Relaxed structures from a DFT study of Hf(OtBu)4 adsorbed on Ru(0001), with a quarter layer of O in hcp hollows (2×2)

They can include metastable forms and reference structures, such as a clean host or a free molecule. Learned potentials proposed many of the starting structures, and made any amorphous part.

A slab (C16H36HfO11Ru112), relaxed in rev-vdW-DF2 with the first 56 atoms held:
176
Lattice="14.3468 0 0 -7.1734 12.4247 0 0 0 31.1643" pbc="T T F"
Ru 4.099 0.592 5.027
Ru 11.272 0.592 5.027
Ru -0.513 1.479 5.027
Ru 6.661 1.479 5.027
Ru 2.05 2.366 5.027
Ru 9.223 2.366 5.027
Ru 4.611 3.254 5.027
Ru 11.785 3.254 5.027
Ru 0 4.142 5.027
Ru 7.174 4.142 5.027
Ru 2.562 5.029 5.027
Ru 9.735 5.029 5.027
Ru -2.05 5.916 5.027
Ru 5.124 5.916 5.027
Ru 0.513 6.804 5.027
Ru 7.686 6.804 5.027
Ru -4.099 7.692 5.027
Ru 3.074 7.692 5.027
Ru -1.537 8.579 5.027
Ru 5.637 8.579 5.027
Ru 1.024 9.466 5.027
Ru 8.198 9.466 5.027
Ru -3.587 10.354 5.027
Ru 3.587 10.354 5.027
Ru -1.024 11.241 5.027
Ru 6.148 11.241 5.027
Ru -5.636 12.129 5.027
Ru 1.537 12.129 5.027
Ru 5.636 0.296 7.164
Ru 12.809 0.296 7.164
Ru 1.024 1.183 7.164
Ru 8.198 1.183 7.164
Ru 3.587 2.071 7.164
Ru 10.76 2.071 7.164
Ru -1.024 2.959 7.164
Ru 6.148 2.959 7.164
Ru 1.537 3.845 7.164
Ru 8.711 3.845 7.164
Ru 4.099 4.733 7.164
Ru 11.272 4.733 7.164
Ru -0.513 5.621 7.164
Ru 6.661 5.621 7.164
Ru 2.05 6.508 7.164
Ru 9.223 6.508 7.164
Ru -2.562 7.396 7.164
Ru 4.611 7.396 7.164
Ru 0 8.283 7.164
Ru 7.174 8.283 7.164
Ru -4.611 9.17 7.164
Ru 2.561 9.17 7.164
Ru -2.05 10.058 7.164
Ru 5.124 10.058 7.164
Ru 0.513 10.946 7.164
Ru 7.686 10.946 7.164
Ru -4.099 11.833 7.164
Ru 3.074 11.833 7.164
Ru -4.113 7.693 9.248
Ru 4.104 0.583 9.272
Ru 11.291 0.594 9.293
Ru -0.535 1.486 9.319
Ru 6.654 1.462 9.284
Ru 2.068 2.391 9.319
Ru 9.221 2.365 9.293
Ru 4.602 3.265 9.321
Ru 11.789 3.258 9.321
Ru -0.001 4.133 9.274
Ru 7.178 4.153 9.322
Ru 2.576 5.009 9.325
Ru 9.737 5.033 9.326
Ru -2.043 5.908 9.318
Ru 5.123 5.917 9.265
Ru 0.489 6.803 9.329
Ru 7.685 6.781 9.32
Ru 3.09 7.711 9.326
Ru -1.529 8.569 9.316
Ru 5.614 8.586 9.327
Ru 1.028 9.468 9.276
Ru 8.214 9.486 9.318
Ru 3.595 10.333 9.311
Ru -3.595 10.355 9.34
Ru 6.147 11.24 9.267
Ru -5.623 12.102 9.324
Ru 1.514 12.126 9.294
Ru -1.029 11.244 9.351
Ru 1.03 1.188 11.333
Ru 6.207 2.936 11.337
Ru 2.054 6.51 11.346
Ru -2.497 7.368 11.339
Ru 7.175 8.289 11.34
Ru 5.751 0.292 11.413
Ru 12.828 0.356 11.411
Ru 8.21 1.154 11.427
Ru 10.76 1.995 11.385
Ru 3.565 2.177 11.413
Ru -1.087 2.87 11.41
Ru 1.639 3.827 11.424
Ru 8.674 3.889 11.38
Ru 4.058 4.676 11.431
Ru 6.745 5.61 11.426
Ru -0.537 5.696 11.421
Ru 9.152 6.458 11.401
Ru 4.587 7.483 11.431
Ru -0.048 8.202 11.416
Ru -4.651 9.249 11.417
Ru 2.664 9.157 11.427
Ru 5.067 10.008 11.429
Ru 7.784 10.926 11.429
Ru 0.482 10.979 11.406
Ru -4.151 11.777 11.422
Ru 3.043 11.911 11.373
Ru 11.244 4.758 11.459
Ru -2.068 9.995 11.476
O 4.111 0.639 12.523
O -0.001 4.129 12.535
O 5.137 5.926 12.576
O -4.085 7.678 12.627
O 1.038 9.433 12.556
O 6.172 11.232 12.576
O 9.7 0.869 12.78
H 9.331 3.293 13.376
H 11.754 2.519 13.464
H -1.026 11.951 13.625
O 11.275 5.207 13.655
O -2.085 9.373 13.745
H 1.387 6.894 13.998
H 7.925 7.899 14.148
H -3.546 11.654 14.053
Hf -2.646 7.305 14.245
C 9.428 3.808 14.364
H 8.802 4.709 14.368
H 0.128 10.825 14.391
C 11.807 2.951 14.48
H 8.604 9.504 14.521
C -0.826 11.353 14.531
C 10.892 4.161 14.619
H 0.387 4.643 14.625
H -1.495 3.228 14.673
C -1.96 10.379 14.823
C 1.335 7.239 15.048
H 1.14 8.32 15.028
C 8.113 8.624 14.96
C -3.293 11.104 14.965
H 9.039 3.087 15.1
H 11.504 2.154 15.176
O -1.026 6.805 15.181
H -4.089 10.38 15.165
H 7.14 8.941 15.366
H -0.717 12.066 15.363
H 2.315 7.06 15.515
O -4.09 7.628 15.504
C 0.487 4.971 15.667
H 8.096 5.993 15.739
C 0.23 6.477 15.785
H -3.256 11.829 15.795
H 1.508 4.741 16.008
C 11.049 4.656 16.064
C 8.97 7.972 16.052
H -0.616 9.224 16.068
C -1.601 9.693 16.146
H -0.211 4.398 16.293
H -2.25 4.895 16.277
H 10.441 5.538 16.267
H -2.339 8.941 16.456
C 8.249 6.714 16.552
H 10.733 3.853 16.746
H 7.259 6.996 16.939
H -1.56 10.454 16.939
H -4.706 9.859 16.955
C 9.182 8.909 17.248
C 0.189 6.859 17.272
H 8.804 6.227 17.366
H 0.135 7.944 17.422
H 8.217 9.129 17.728
H -0.688 6.398 17.752
H 1.093 6.489 17.777
H -4.513 8.421 17.99

A slab (C16H36HfO11Ru112), relaxed in vdW-DF2 with the first 56 atoms held:
176
Lattice="14.7878 0 0 -7.3939 12.8066 0 0 0 32.1222" pbc="T T F"
Ru 4.225 0.61 5.181
Ru 11.619 0.61 5.181
Ru -0.529 1.524 5.181
Ru 6.866 1.524 5.181
Ru 2.113 2.439 5.181
Ru 9.506 2.439 5.181
Ru 4.753 3.354 5.181
Ru 12.147 3.354 5.181
Ru 0 4.269 5.181
Ru 7.394 4.269 5.181
Ru 2.64 5.184 5.181
Ru 10.035 5.184 5.181
Ru -2.113 6.098 5.181
Ru 5.282 6.098 5.181
Ru 0.528 7.013 5.181
Ru 7.922 7.013 5.181
Ru -4.225 7.928 5.181
Ru 3.169 7.928 5.181
Ru -1.584 8.843 5.181
Ru 5.81 8.843 5.181
Ru 1.056 9.757 5.181
Ru 8.45 9.757 5.181
Ru -3.697 10.672 5.181
Ru 3.697 10.672 5.181
Ru -1.056 11.587 5.181
Ru 6.337 11.587 5.181
Ru -5.809 12.502 5.181
Ru 1.584 12.502 5.181
Ru 5.809 0.305 7.384
Ru 13.203 0.305 7.384
Ru 1.056 1.22 7.384
Ru 8.45 1.22 7.384
Ru 3.697 2.135 7.384
Ru 11.09 2.135 7.384
Ru -1.056 3.05 7.384
Ru 6.337 3.05 7.384
Ru 1.584 3.963 7.384
Ru 8.979 3.963 7.384
Ru 4.225 4.878 7.384
Ru 11.619 4.878 7.384
Ru -0.528 5.793 7.384
Ru 6.866 5.793 7.384
Ru 2.113 6.708 7.384
Ru 9.506 6.708 7.384
Ru -2.641 7.623 7.384
Ru 4.753 7.623 7.384
Ru 0 8.537 7.384
Ru 7.394 8.537 7.384
Ru -4.753 9.452 7.384
Ru 2.64 9.452 7.384
Ru -2.113 10.367 7.384
Ru 5.282 10.367 7.384
Ru 0.528 11.282 7.384
Ru 7.922 11.282 7.384
Ru -4.225 12.197 7.384
Ru 3.169 12.197 7.384
Ru 4.227 0.604 9.544
Ru 5.278 6.099 9.541
Ru -4.231 7.927 9.548
Ru 1.06 9.758 9.548
Ru 6.338 11.584 9.544
Ru 11.643 0.615 9.58
Ru -0.559 1.539 9.609
Ru 6.857 1.503 9.568
Ru 9.505 2.435 9.579
Ru 2.137 2.469 9.613
Ru 4.739 3.361 9.613
Ru 12.151 3.37 9.618
Ru -0.002 4.262 9.551
Ru 7.397 4.284 9.603
Ru 2.656 5.154 9.617
Ru 10.04 5.188 9.621
Ru -2.113 6.089 9.63
Ru 0.498 7.013 9.617
Ru 7.924 6.986 9.612
Ru 3.185 7.956 9.618
Ru -1.571 8.812 9.6
Ru 5.778 8.853 9.619
Ru 8.476 9.778 9.61
Ru 3.703 10.649 9.601
Ru -3.731 10.677 9.605
Ru -1.041 11.613 9.618
Ru -5.8 12.47 9.611
Ru 1.557 12.497 9.581
Ru 1.06 1.226 11.673
Ru 11.123 2.058 11.739
Ru 6.402 3.019 11.675
Ru 8.922 4.009 11.715
Ru 2.116 6.71 11.681
Ru -2.516 7.603 11.742
Ru 7.398 8.546 11.684
Ru -2.125 10.356 11.679
Ru 3.137 12.278 11.72
Ru 5.958 0.293 11.777
Ru 13.223 0.38 11.765
Ru 8.43 1.176 11.801
Ru 3.677 2.239 11.777
Ru -1.135 2.948 11.768
Ru 1.708 3.938 11.787
Ru 4.171 4.806 11.788
Ru 11.555 4.899 11.849
Ru 6.96 5.775 11.776
Ru -0.553 5.881 11.785
Ru 9.411 6.628 11.758
Ru 4.716 7.731 11.785
Ru -0.067 8.452 11.775
Ru 2.747 9.441 11.79
Ru -4.784 9.555 11.784
Ru 5.208 10.308 11.783
Ru 0.477 11.33 11.772
Ru 8.043 11.256 11.785
Ru -4.284 12.123 11.772
O 4.249 0.619 12.875
O 0.002 4.249 12.881
O 5.293 6.111 12.913
O 1.051 9.734 12.914
O 6.365 11.578 12.912
O -4.191 7.873 12.989
O 9.994 0.913 13.124
H 9.471 3.389 13.818
H 11.995 2.637 13.97
O 11.302 5.329 14.191
H 7.642 8.292 14.294
H -1.907 11.684 14.311
H -4.458 11.867 14.688
C 9.572 3.716 14.865
C 12.052 3.089 14.961
H 0.057 5.644 15.022
Hf -3.51 7.526 15.033
H -1.728 3.487 15.091
C 11.007 4.203 15.136
H 8.855 4.513 15.056
H 0.35 8.231 15.101
O -3.296 9.52 15.065
H 8.342 9.648 15.202
H 7.272 6.067 15.344
C 7.686 8.78 15.278
H -0.916 10.702 15.397
C -1.766 11.383 15.351
H 9.316 2.844 15.473
H 6.677 9.122 15.525
H 11.886 2.286 15.685
C -4.261 11.645 15.738
C -3.046 10.702 15.875
H -1.531 12.282 15.929
O 9.557 7.371 15.971
C 0.051 5.657 16.113
O -1.887 7.135 16.081
C 0.325 8.161 16.191
H -5.155 11.184 16.165
C 7.315 6.515 16.34
C 8.206 7.775 16.329
H -4.079 12.59 16.258
H -0.519 4.794 16.462
H 1.08 5.547 16.466
H 1.35 8.028 16.549
C 11.071 4.632 16.63
H 6.295 6.774 16.635
C -0.557 6.975 16.639
H -0.053 9.103 16.587
H -2.718 4.954 16.907
H 10.361 5.422 16.866
H 7.703 5.775 17.044
H 10.811 3.761 17.237
C -2.863 10.3 17.358
H -1.992 9.659 17.481
C 8.25 8.42 17.73
H 8.867 9.32 17.72
H -3.74 9.76 17.721
H -2.728 11.191 17.978
H 7.245 8.696 18.058
C -0.686 6.936 18.178
H -1.319 6.103 18.488
H 8.673 7.718 18.452
H 0.297 6.814 18.642
H -1.13 7.861 18.551

A slab (O7Ru112), relaxed in vdW-DF2 with the first 56 atoms held:
119
Lattice="14.7878 0 0 -7.3939 12.8066 0 0 0 32.1222" pbc="T T F"
Ru 4.225 0.61 5.181
Ru 11.619 0.61 5.181
Ru -0.529 1.524 5.181
Ru 6.866 1.524 5.181
Ru 2.113 2.439 5.181
Ru 9.506 2.439 5.181
Ru 4.753 3.354 5.181
Ru 12.147 3.354 5.181
Ru 0 4.269 5.181
Ru 7.394 4.269 5.181
Ru 2.64 5.184 5.181
Ru 10.035 5.184 5.181
Ru -2.113 6.098 5.181
Ru 5.282 6.098 5.181
Ru 0.528 7.013 5.181
Ru 7.922 7.013 5.181
Ru -4.225 7.928 5.181
Ru 3.169 7.928 5.181
Ru -1.584 8.843 5.181
Ru 5.81 8.843 5.181
Ru 1.056 9.757 5.181
Ru 8.45 9.757 5.181
Ru -3.697 10.672 5.181
Ru 3.697 10.672 5.181
Ru -1.056 11.587 5.181
Ru 6.337 11.587 5.181
Ru -5.809 12.502 5.181
Ru 1.584 12.502 5.181
Ru 5.809 0.305 7.384
Ru 13.203 0.305 7.384
Ru 1.056 1.22 7.384
Ru 8.45 1.22 7.384
Ru 3.697 2.135 7.384
Ru 11.09 2.135 7.384
Ru -1.056 3.05 7.384
Ru 6.337 3.05 7.384
Ru 1.584 3.963 7.384
Ru 8.979 3.963 7.384
Ru 4.225 4.878 7.384
Ru 11.619 4.878 7.384
Ru -0.528 5.793 7.384
Ru 6.866 5.793 7.384
Ru 2.113 6.708 7.384
Ru 9.506 6.708 7.384
Ru -2.641 7.623 7.384
Ru 4.753 7.623 7.384
Ru 0 8.537 7.384
Ru 7.394 8.537 7.384
Ru -4.753 9.452 7.384
Ru 2.64 9.452 7.384
Ru -2.113 10.367 7.384
Ru 5.282 10.367 7.384
Ru 0.528 11.282 7.384
Ru 7.922 11.282 7.384
Ru -4.225 12.197 7.384
Ru 3.169 12.197 7.384
Ru 4.226 0.605 9.546
Ru 0 4.264 9.546
Ru 5.278 6.1 9.544
Ru -4.228 7.928 9.544
Ru 1.053 9.757 9.548
Ru 6.336 11.587 9.549
Ru 11.636 0.622 9.588
Ru -0.564 1.54 9.618
Ru 6.858 1.502 9.577
Ru 9.506 2.436 9.589
Ru 2.136 2.467 9.616
Ru 12.163 3.339 9.578
Ru 4.736 3.36 9.617
Ru 7.397 4.283 9.595
Ru 2.654 5.152 9.619
Ru 10.018 5.192 9.596
Ru -2.105 6.11 9.616
Ru 0.492 7.014 9.617
Ru 7.928 6.984 9.617
Ru 3.184 7.957 9.616
Ru -1.579 8.805 9.615
Ru 5.774 8.853 9.616
Ru 8.472 9.778 9.613
Ru -3.732 10.678 9.612
Ru 3.701 10.653 9.599
Ru -1.039 11.62 9.618
Ru -5.798 12.47 9.612
Ru 1.561 12.5 9.59
Ru 1.059 1.224 11.675
Ru 6.414 3.027 11.677
Ru 8.95 4.038 11.715
Ru 11.568 4.812 11.677
Ru 2.109 6.711 11.678
Ru 7.387 8.544 11.678
Ru -2.116 10.365 11.675
Ru 3.138 12.279 11.732
Ru 5.955 0.286 11.79
Ru 13.213 0.385 11.779
Ru 8.424 1.187 11.818
Ru 11.133 2.122 11.82
Ru 3.678 2.233 11.783
Ru -1.156 2.948 11.789
Ru 1.697 3.937 11.788
Ru 4.167 4.802 11.787
Ru 6.969 5.768 11.785
Ru -0.573 5.876 11.783
Ru 9.439 6.624 11.781
Ru -2.545 7.591 11.788
Ru 4.713 7.732 11.783
Ru -0.08 8.441 11.782
Ru 2.74 9.448 11.784
Ru -4.788 9.547 11.784
Ru 5.204 10.305 11.781
Ru 0.471 11.334 11.778
Ru 8.039 11.258 11.784
Ru -4.285 12.119 11.781
O 4.251 0.608 12.888
O -0.011 4.25 12.887
O 5.285 6.109 12.899
O -4.232 7.919 12.903
O 1.046 9.734 12.907
O 6.355 11.58 12.906
O 10.023 0.945 13.114
